Relaxed crystal structures

HfSi6 (Immm), relaxed in r2SCAN:
{"group": "Immm", "cell": {"a": 5.024, "b": 5.218, "c": 8.648}, "sites": [["Hf", "2a", 0, 0, 0], ["Si", "4h", 0, 0.2304, 0.5], ["Si", "8k", 0.25, 0.25, 0.25]]}

HfSi6 (Pmma), relaxed in r2SCAN:
{"group": "Pmma", "cell": {"a": 3.7, "b": 3.765, "c": 17.739}, "sites": [["Hf", "2e", 0.25, 0, 0.0879], ["Si", "2f", 0.25, 0.5, 0.9559], ["Si", "2f", 0.25, 0.5, 0.1954], ["Si", "2e", 0.25, 0, 0.7925], ["Si", "2f", 0.25, 0.5, 0.7032], ["Si", "2f", 0.25, 0.5, 0.3821], ["Si", "2e", 0.25, 0, 0.4604]]}

HfSi6 (Cmcm), relaxed in r2SCAN:
{"group": "Cmcm", "cell": {"a": 3.763, "b": 37.774, "c": 3.67}, "sites": [["Hf", "4c", 0, 0.6951, 0.25], ["Si", "4c", 0, 0.2493, 0.25], ["Si", "4c", 0, 0.8304, 0.25], ["Si", "4c", 0, 0.1297, 0.25], ["Si", "4c", 0, 0.5927, 0.25], ["Si", "4c", 0, 0.4447, 0.25], ["Si", "4c", 0, 0.9813, 0.25]]}

HfSi6 (Cmcm), relaxed in r2SCAN:
{"group": "Cmcm", "cell": {"a": 3.764, "b": 37.292, "c": 3.832}, "sites": [["Hf", "4c", 0, 0.2242, 0.25], ["Si", "4c", 0, 0.2954, 0.25], ["Si", "4c", 0, 0.8351, 0.25], ["Si", "4c", 0, 0.1286, 0.25], ["Si", "4c", 0, 0.5917, 0.25], ["Si", "4c", 0, 0.4446, 0.25], ["Si", "4c", 0, 0.9817, 0.25]]}

HfSi6 (Cmcm), relaxed in r2SCAN:
{"group": "Cmcm", "cell": {"a": 3.796, "b": 185.807, "c": 3.803}, "sites": [["Hf", "4c", 0, 0.2445, 0.25], ["Hf", "4c", 0, 0.7294, 0.25], ["Hf", "4c", 0, 0.7816, 0.25], ["Hf", "4c", 0, 0.2967, 0.25], ["Hf", "4c", 0, 0.1925, 0.25], ["Si", "4c", 0, 0.2589, 0.25], ["Si", "4c", 0, 0.7672, 0.25], ["Si", "4c", 0, 0.715, 0.25], ["Si", "4c", 0, 0.2068, 0.25], ["Si", "4c", 0, 0.3112, 0.25], ["Si", "4c", 0, 0.8191, 0.25], ["Si", "4c", 0, 0.1737, 0.25], ["Si", "4c", 0, 0.6663, 0.25], ["Si", "4c", 0, 0.341, 0.25], ["Si", "4c", 0, 0.8484, 0.25], ["Si", "4c", 0, 0.1442, 0.25], ["Si", "4c", 0, 0.6368, 0.25], ["Si", "4c", 0, 0.3706, 0.25], ["Si", "4c", 0, 0.878, 0.25], ["Si", "4c", 0, 0.1146, 0.25], ["Si", "4c", 0, 0.6072, 0.25], ["Si", "4c", 0, 0.4002, 0.25], ["Si", "4c", 0, 0.9076, 0.25], ["Si", "4c", 0, 0.085, 0.25], ["Si", "4c", 0, 0.5776, 0.25], ["Si", "4c", 0, 0.4298, 0.25], ["Si", "4c", 0, 0.9372, 0.25], ["Si", "4c", 0, 0.0555, 0.25], ["Si", "4c", 0, 0.5481, 0.25], ["Si", "4c", 0, 0.4593, 0.25], ["Si", "4c", 0, 0.9667, 0.25], ["Si", "4c", 0, 0.0259, 0.25], ["Si", "4c", 0, 0.5185, 0.25], ["Si", "4c", 0, 0.4889, 0.25], ["Si", "4c", 0, 0.9963, 0.25]]}

HfSi6 (Pmn21), relaxed in r2SCAN:
{"group": "Pmn2_1", "cell": {"a": 3.759, "b": 13.806, "c": 5.207}, "sites": [["Hf", "2a", 0, 0.98, 0.125], ["Si", "2a", 0, 0.8747, 0.6487], ["Si", "2a", 0, 0.1461, 0.8524], ["Si", "2a", 0, 0.721, 0.8587], ["Si", "2a", 0, 0.2901, 0.6215], ["Si", "2a", 0, 0.5754, 0.6222], ["Si", "2a", 0, 0.4326, 0.8639]]}

Hf3Si8 (Pmn21), no spin, relaxed in r2SCAN:
{"group": "Pmn2_1", "cell": {"a": 3.764, "b": 20.488, "c": 5.242}, "sites": [["Hf", "2a", 0, 0.9754, 0.125], ["Hf", "2a", 0, 0.1439, 0.3744], ["Hf", "2a", 0, 0.8119, 0.3631], ["Si", "2a", 0, 0.9302, 0.6372], ["Si", "2a", 0, 0.0971, 0.8612], ["Si", "2a", 0, 0.265, 0.6227], ["Si", "2a", 0, 0.753, 0.8412], ["Si", "2a", 0, 0.6499, 0.6218], ["Si", "2a", 0, 0.5519, 0.8604], ["Si", "2a", 0, 0.3602, 0.8612], ["Si", "2a", 0, 0.4559, 0.6176]]}

HfSi6 (Cmcm), relaxed in r2SCAN:
{"group": "Cmcm", "cell": {"a": 3.601, "b": 12.399, "c": 11.504}, "sites": [["Hf", "4c", 0, 0.1229, 0.25], ["Si", "8f", 0, 0.2623, 0.5689], ["Si", "8f", 0, 0.5224, 0.4011], ["Si", "8f", 0, 0.0883, 0.6505]]}

HfSi6 (Cmmm), relaxed in r2SCAN:
{"group": "Cmmm", "cell": {"a": 3.683, "b": 19.252, "c": 3.659}, "sites": [["Hf", "2a", 0, 0, 0], ["Si", "4j", 0, 0.4388, 0.5], ["Si", "4j", 0, 0.1365, 0.5], ["Si", "4i", 0, 0.2136, 0]]}

HfSi6 (Cmcm), relaxed in r2SCAN:
{"group": "Cmcm", "cell": {"a": 3.733, "b": 111.521, "c": 3.775}, "sites": [["Hf", "4c", 0, 0.1774, 0.25], ["Hf", "4c", 0, 0.2854, 0.25], ["Hf", "4c", 0, 0.7593, 0.25], ["Si", "4c", 0, 0.0435, 0.25], ["Si", "4c", 0, 0.0932, 0.25], ["Si", "4c", 0, 0.143, 0.25], ["Si", "4c", 0, 0.2213, 0.25], ["Si", "4c", 0, 0.3311, 0.25], ["Si", "4c", 0, 0.3819, 0.25], ["Si", "4c", 0, 0.4316, 0.25], ["Si", "4c", 0, 0.4813, 0.25], ["Si", "4c", 0, 0.531, 0.25], ["Si", "4c", 0, 0.5807, 0.25], ["Si", "4c", 0, 0.6305, 0.25], ["Si", "4c", 0, 0.6959, 0.25], ["Si", "4c", 0, 0.7351, 0.25], ["Si", "4c", 0, 0.8043, 0.25], ["Si", "4c", 0, 0.8446, 0.25], ["Si", "4c", 0, 0.8944, 0.25], ["Si", "4c", 0, 0.9441, 0.25], ["Si", "4c", 0, 0.9938, 0.25]]}
